Relaxed surfaces of Zr3N (P63/mmc)

Miller indices refer to the conventional cell with roughly a = 3.3 Å, c = 15.6 Å. A slab's termination, or an adsorbate's site, needn't be the most stable one. Unless it was free, the lattice is the bulk crystal's, which may come from another functional.

A (0001) slab (2 N and 6 Zr atoms), relaxed in r2SCAN with the first 3 atoms held:
8
Lattice="3.2517 0 0 -1.6259 2.8161 0 0 0 28.2001" pbc="T T F"
N 0 0 11.469
Zr 1.626 0.939 12.762
Zr 0 1.877 15.438
Zr 1.626 0.939 7.561
Zr 0 1.877 10.156
Zr 1.626 0.939 18.153
N 0 0 19.427
Zr 0 1.877 20.671

A (10-12) slab (8 N and 24 Zr atoms), relaxed in r2SCAN:
32
Lattice="3.2517 0 0 0 16.8463 0 0 0 25.5957" pbc="T T F"
Zr 0 12.967 7.666
Zr 1.626 7.049 8.478
Zr 0 9.939 8.51
N 1.626 13.912 8.725
N 0 5.61 8.785
Zr 1.626 4.102 9.333
Zr 0 1.297 9.398
Zr 0 14.839 10.032
Zr 1.626 12.091 10.19
Zr 1.626 9.013 10.969
Zr 0 6.217 11.067
N 1.626 4.649 11.453
N 0 13.075 11.47
Zr 1.626 0.31 11.804
Zr 0 3.112 11.928
Zr 1.626 13.997 12.75
Zr 0 11.222 12.846
Zr 1.626 5.26 13.668
Zr 0 8.062 13.792
N 0 3.724 14.142
N 1.626 12.144 14.126
Zr 1.626 2.156 14.529
Zr 0 16.206 14.626
Zr 0 13.128 15.405
Zr 1.626 10.38 15.563
Zr 1.626 7.075 16.198
Zr 0 4.271 16.263
N 1.626 2.762 16.81
N 0 11.307 16.871
Zr 0 1.323 17.118
Zr 1.626 15.28 17.086
Zr 1.626 12.252 17.929

A (10-10) slab (8 N and 24 Zr atoms), relaxed in r2SCAN:
32
Lattice="3.2517 0 0 0 15.8769 0 0 0 27.203" pbc="T T F"
Zr 1.626 11.908 7.589
Zr 0 9.246 8.537
Zr 0 14.57 8.537
N 1.626 7.966 9.321
N 1.626 15.849 9.321
Zr 0 11.908 10.13
Zr 0 1.169 10.328
Zr 0 6.77 10.328
Zr 1.626 9.29 11.283
Zr 1.626 14.526 11.283
Zr 1.626 3.969 11.495
N 0 7.945 12.174
N 0 15.871 12.174
Zr 1.626 1.305 13.125
Zr 1.626 6.634 13.125
Zr 1.626 11.908 13.073
Zr 0 3.969 14.13
Zr 0 9.243 14.078
Zr 0 14.572 14.078
N 1.626 0.006 15.029
N 1.626 7.932 15.029
Zr 0 11.908 15.708
Zr 0 1.351 15.92
Zr 0 6.587 15.92
Zr 1.626 9.107 16.875
Zr 1.626 14.708 16.875
Zr 1.626 3.969 17.073
N 0 0.028 17.882
N 0 7.911 17.882
Zr 1.626 1.307 18.666
Zr 1.626 6.631 18.666
Zr 0 3.969 19.614

A (10-11) slab (8 N and 24 Zr atoms), relaxed in r2SCAN with the first 13 atoms held:
32
Lattice="3.2517 0 0 1.6259 16.1247 0 0 0 27.0102" pbc="T T F"
N 3.252 14.649 11.423
Zr 1.626 10.577 11.654
Zr 3.252 7.778 12.111
Zr 1.626 15.758 12.573
N 1.626 6.341 12.809
Zr 3.252 13.049 13.046
Zr 3.252 4.904 13.508
Zr 1.626 2.105 13.965
N 1.626 14.157 14.196
Zr 3.252 10.085 14.427
Zr 1.626 7.286 14.883
Zr 3.252 15.266 15.346
N 3.252 5.849 15.582
Zr 3.252 13.984 7.693
N 1.626 15.114 8.572
Zr 3.252 11.069 9.047
Zr 1.626 8.232 9.44
Zr 1.626 0.006 9.779
N 3.252 6.837 9.954
Zr 1.626 13.478 10.298
Zr 1.626 5.487 10.758
Zr 3.252 2.54 11.392
Zr 1.626 12.627 15.87
Zr 1.626 4.352 16.231
Zr 3.252 1.57 16.878
Zr 1.626 9.501 17.011
N 3.252 13.708 17.044
Zr 3.252 6.716 17.596
Zr 1.626 14.814 18.031
N 1.626 5.327 18.379
Zr 3.252 3.939 18.928
Zr 1.626 1.169 19.391

A (10-13) slab (20 N and 60 Zr atoms), relaxed in r2SCAN:
80
Lattice="6.5035 0 0 1.6259 17.9847 0 0 0 27.4302" pbc="T T F"
N 1.624 17.931 7.805
Zr 6.502 9.841 8.619
Zr 1.627 16.022 8.601
Zr 1.685 4.01 8.682
Zr 4.808 4.01 8.682
N 1.615 8.387 8.728
N 4.885 8.387 8.729
Zr 3.25 9.866 8.66
Zr 4.876 15.949 8.682
Zr 1.6 0.689 8.87
Zr 4.901 0.69 8.871
Zr 3.25 6.83 9.042
Zr 1.638 12.78 9.022
Zr 4.864 12.804 9.024
Zr 6.502 6.796 9.052
N 3.221 16.667 9.985
N 6.534 16.669 9.983
Zr 6.497 2.649 10.841
Zr 3.246 2.652 11.003
Zr 3.253 14.636 11.043
Zr 6.502 14.633 11.035
Zr 1.62 8.635 11.075
Zr 4.881 8.633 11.076
N 3.251 7.024 11.242
N 6.502 7.002 11.235
Zr 3.256 11.457 11.338
Zr 6.499 11.463 11.277
Zr 1.624 17.392 11.431
Zr 4.878 17.371 11.393
Zr 1.637 5.423 11.451
Zr 4.864 5.422 11.451
N 1.625 15.354 12.493
N 4.878 15.361 12.487
Zr 1.667 1.296 13.531
Zr 4.834 1.3 13.528
Zr 3.251 7.279 13.517
Zr 6.503 7.251 13.494
Zr 1.621 13.315 13.508
Zr 4.883 13.304 13.511
N 1.626 5.685 13.715
N 4.878 5.685 13.715
Zr 3.253 4.119 13.937
Zr 6.504 4.091 13.913
Zr 1.584 10.074 13.899
Zr 4.921 10.071 13.903
Zr 3.257 16.041 13.923
Zr 6.498 16.051 13.919
N 3.252 14.001 14.937
N 6.503 13.995 14.943
Zr 1.614 5.947 15.979
Zr 4.891 5.948 15.98
Zr 3.253 11.963 15.999
Zr 6.503 11.985 16.037
Zr 1.621 17.898 16.092
N 6.504 4.347 16.188
N 3.253 4.369 16.196
Zr 4.882 17.892 16.153
Zr 1.632 2.735 16.355
Zr 4.875 2.737 16.354
Zr 6.509 8.718 16.427
Zr 1.625 14.72 16.387
Zr 4.879 14.723 16.395
Zr 3.258 8.722 16.589
N 1.657 12.689 17.445
N 4.847 12.686 17.447
Zr 6.506 4.541 18.388
Zr 3.253 4.575 18.378
Zr 3.239 16.575 18.408
Zr 6.517 16.551 18.407
Zr 1.652 10.681 18.56
Zr 4.854 10.681 18.559
N 1.637 2.984 18.702
N 4.87 2.984 18.702
Zr 1.567 7.36 18.749
Zr 4.948 7.361 18.748
Zr 6.505 13.406 18.748
Zr 3.253 1.53 18.811
Zr 6.505 1.504 18.77
Zr 3.251 13.333 18.83
N 3.253 11.424 19.625

A (20-23) slab (16 N and 48 Zr atoms), relaxed in r2SCAN with the first 31 atoms held:
64
Lattice="3.2517 0 0 1.6259 32.8584 0 0 0 27.2385" pbc="T T F"
Zr 1.626 4.733 11.59
Zr 3.252 15.627 11.574
Zr 1.626 26.609 11.582
N 3.252 30.686 11.696
Zr 3.252 1.905 11.809
Zr 1.626 12.887 11.817
Zr 3.252 23.781 11.801
N 1.626 22.291 12.376
Zr 1.626 9.818 12.943
Zr 1.626 31.694 12.935
Zr 3.252 20.8 12.951
N 3.252 13.895 13.056
Zr 3.252 6.99 13.162
Zr 1.626 17.972 13.17
Zr 3.252 28.955 13.177
N 1.626 5.499 13.737
Zr 3.252 4.009 14.311
Zr 1.626 14.903 14.296
Zr 3.252 25.885 14.304
N 1.626 29.962 14.417
Zr 1.626 1.181 14.53
Zr 3.252 12.163 14.538
Zr 1.626 23.057 14.522
N 3.252 21.567 15.097
Zr 3.252 9.094 15.664
Zr 1.626 20.076 15.672
Zr 3.252 30.97 15.656
N 1.626 13.171 15.778
Zr 1.626 6.266 15.883
Zr 3.252 17.248 15.891
Zr 1.626 28.231 15.899
Zr 1.626 11.272 7.624
Zr 3.252 8.456 7.858
Zr 3.252 30.292 7.921
N 1.626 7.021 8.28
Zr 3.252 5.573 8.934
N 1.626 31.324 8.898
Zr 3.252 27.316 9.037
Zr 3.252 13.625 9.207
Zr 1.626 24.428 9.179
Zr 1.626 2.718 9.29
N 3.252 23.011 9.585
Zr 3.252 10.639 10.097
Zr 3.252 32.334 10.142
N 1.626 14.621 10.293
Zr 1.626 21.562 10.279
Zr 1.626 7.8 10.509
Zr 1.626 29.617 10.493
Zr 3.252 18.776 10.639
N 3.252 6.249 11.017
N 3.252 4.774 16.541
Zr 1.626 25.084 16.831
Zr 1.626 3.354 16.922
Zr 3.252 14.246 16.997
Zr 3.252 0.426 17.077
Zr 3.252 22.297 17.193
N 3.252 29.235 17.196
Zr 1.626 11.576 17.325
N 1.626 20.851 17.887
Zr 1.626 30.241 18.185
Zr 3.252 19.433 18.298
Zr 1.626 16.561 18.442
N 3.252 12.497 18.61
Zr 1.626 13.559 19.561

A (20-21) slab (16 N and 48 Zr atoms), relaxed in r2SCAN with the first 28 atoms held:
64
Lattice="3.2517 0 0 1.6259 31.8784 0 0 0 28.0877" pbc="T T F"
Zr 1.626 29.928 11.708
Zr 1.626 11.281 11.939
N 3.252 23.225 12.056
Zr 3.252 3.29 12.172
Zr 1.626 16.522 12.403
Zr 3.252 8.531 12.637
N 3.252 31.132 12.757
Zr 1.626 21.854 12.876
Zr 3.252 13.864 13.11
Zr 1.626 27.096 13.341
N 1.626 7.161 13.458
Zr 3.252 19.105 13.575
Zr 3.252 0.458 13.806
Zr 3.252 24.346 14.04
N 1.626 15.069 14.159
Zr 3.252 5.791 14.279
Zr 3.252 29.679 14.513
Zr 3.252 11.032 14.744
N 1.626 22.976 14.861
Zr 1.626 3.042 14.978
Zr 3.252 16.273 15.209
Zr 1.626 8.283 15.442
N 1.626 30.883 15.562
Zr 3.252 21.606 15.681
Zr 1.626 13.615 15.915
Zr 3.252 26.847 16.146
N 3.252 6.912 16.263
Zr 1.626 18.856 16.38
Zr 3.252 14.35 7.698
Zr 1.626 27.592 7.863
N 1.626 15.55 8.475
Zr 3.252 24.873 8.552
Zr 3.252 30.167 8.986
N 1.626 23.524 9.204
Zr 3.252 11.565 9.299
Zr 3.252 16.672 9.592
Zr 1.626 8.772 9.931
N 1.626 31.375 9.852
Zr 3.252 22.241 10.098
Zr 1.626 14.068 10.335
Zr 3.252 27.384 10.411
N 3.252 7.435 10.555
Zr 1.626 0.604 10.979
Zr 1.626 19.332 10.972
Zr 1.626 24.664 11.28
N 3.252 15.333 11.359
Zr 1.626 6.145 11.471
Zr 1.626 0.283 16.576
Zr 1.626 23.98 16.854
Zr 1.626 5.484 17.043
N 3.252 14.835 17.005
Zr 1.626 29.577 17.337
Zr 1.626 10.666 17.375
N 3.252 22.684 17.763
Zr 3.252 2.805 17.924
Zr 1.626 16.022 17.885
Zr 3.252 7.962 18.193
Zr 1.626 21.33 18.386
N 3.252 30.7 18.439
Zr 3.252 18.598 18.942
N 1.626 6.649 19.098
Zr 3.252 0.03 19.309
Zr 3.252 5.319 19.771
Zr 1.626 2.601 20.474

A (10-16) slab (12 N and 36 Zr atoms), relaxed in r2SCAN:
48
Lattice="3.2517 0 0 0 23.1855 0 0 0 25.3294" pbc="T T F"
Zr 1.626 23.126 7.603
Zr 1.626 7.993 7.675
N 0 9.565 7.779
Zr 1.626 15.137 7.997
N 1.626 21.089 8.045
Zr 1.626 3.474 8.151
Zr 1.626 11.017 8.153
Zr 1.626 18.969 8.275
Zr 0 5.854 9.495
Zr 0 21.337 9.525
N 0 19.054 9.746
Zr 0 1.464 9.849
N 1.626 7.468 9.763
Zr 0 13.332 9.763
Zr 0 9.054 10.075
Zr 0 16.792 10.101
Zr 1.626 3.84 11.393
Zr 1.626 19.228 11.355
Zr 1.626 11.323 11.565
N 0 5.401 11.698
N 1.626 17.006 11.7
Zr 1.626 6.991 11.947
Zr 1.626 22.662 11.907
Zr 1.626 14.795 12.036
Zr 0 17.21 13.294
Zr 0 1.829 13.382
Zr 0 9.344 13.422
N 1.626 3.419 13.632
N 0 14.999 13.629
Zr 0 20.683 13.765
Zr 0 4.98 13.936
Zr 0 12.778 13.975
Zr 1.626 15.213 15.228
Zr 1.626 22.951 15.255
Zr 1.626 7.356 15.48
N 0 1.352 15.567
N 1.626 12.951 15.583
Zr 1.626 18.673 15.566
Zr 1.626 2.966 15.834
Zr 1.626 10.669 15.804
Zr 0 13.036 17.055
Zr 0 5.346 17.178
Zr 0 20.988 17.176
N 0 10.916 17.284
Zr 0 16.868 17.332
N 1.626 22.44 17.551
Zr 0 0.827 17.655
Zr 0 8.879 17.726

A (21-30) slab (20 N and 60 Zr atoms), relaxed in r2SCAN:
80
Lattice="8.6033 0 0 0 15.8769 0 0 0 25.9986" pbc="T T F"
Zr 1.801 11.908 7.795
Zr 3.825 9.211 8.032
Zr 3.825 14.604 8.032
N 5.383 0.12 8.353
N 5.383 7.818 8.353
Zr 7.193 1.193 8.551
Zr 7.193 6.745 8.551
Zr 7.38 11.908 8.688
Zr 0.734 9.248 8.961
Zr 0.734 14.567 8.961
Zr 0.755 3.969 9.165
N 2.555 8.064 9.317
N 2.555 15.752 9.317
Zr 4.253 1.313 9.744
Zr 4.253 6.625 9.744
Zr 4.387 11.908 9.668
Zr 6.377 3.969 9.931
Zr 6.145 9.245 9.983
Zr 6.145 14.57 9.983
N 7.994 0.008 10.222
N 7.994 7.93 10.222
Zr 1.233 1.226 10.665
Zr 1.233 6.713 10.665
Zr 1.093 11.908 10.696
Zr 3.082 9.346 11.12
Zr 3.082 14.47 11.12
Zr 2.854 3.969 11.205
N 4.896 0.006 11.395
N 4.896 7.933 11.395
Zr 6.779 1.281 11.721
Zr 6.779 6.658 11.721
Zr 6.645 11.908 11.702
Zr 8.577 9.205 12.088
Zr 8.577 14.61 12.088
Zr 8.507 3.969 12.159
N 1.84 7.967 12.452
N 1.84 15.848 12.452
Zr 3.662 1.254 12.836
Zr 3.662 6.684 12.836
Zr 5.447 3.969 12.853
Zr 3.771 11.908 13.146
Zr 5.556 9.193 13.162
Zr 5.556 14.623 13.162
N 7.378 0.029 13.547
N 7.378 7.909 13.547
Zr 0.711 11.908 13.84
Zr 0.641 1.266 13.911
Zr 0.641 6.672 13.911
Zr 2.573 3.969 14.297
Zr 2.438 9.219 14.277
Zr 2.438 14.596 14.277
N 4.322 7.944 14.604
N 4.322 15.871 14.604
Zr 6.364 11.908 14.794
Zr 6.136 1.407 14.879
Zr 6.136 6.531 14.879
Zr 8.125 3.969 15.303
Zr 7.985 9.164 15.334
Zr 7.985 14.651 15.334
N 1.224 7.947 15.777
N 1.224 15.869 15.777
Zr 3.073 1.307 16.016
Zr 3.073 6.632 16.016
Zr 2.841 11.908 16.068
Zr 4.83 3.969 16.331
Zr 4.965 9.252 16.255
Zr 4.965 14.563 16.255
N 6.663 0.125 16.682
N 6.663 7.813 16.682
Zr 8.463 11.908 16.833
Zr 8.484 1.309 17.038
Zr 8.484 6.629 17.038
Zr 1.838 3.969 17.31
Zr 2.024 9.131 17.447
Zr 2.024 14.684 17.447
N 3.835 8.058 17.646
N 3.835 15.757 17.646
Zr 5.392 1.273 17.966
Zr 5.392 6.666 17.966
Zr 7.417 3.969 18.203
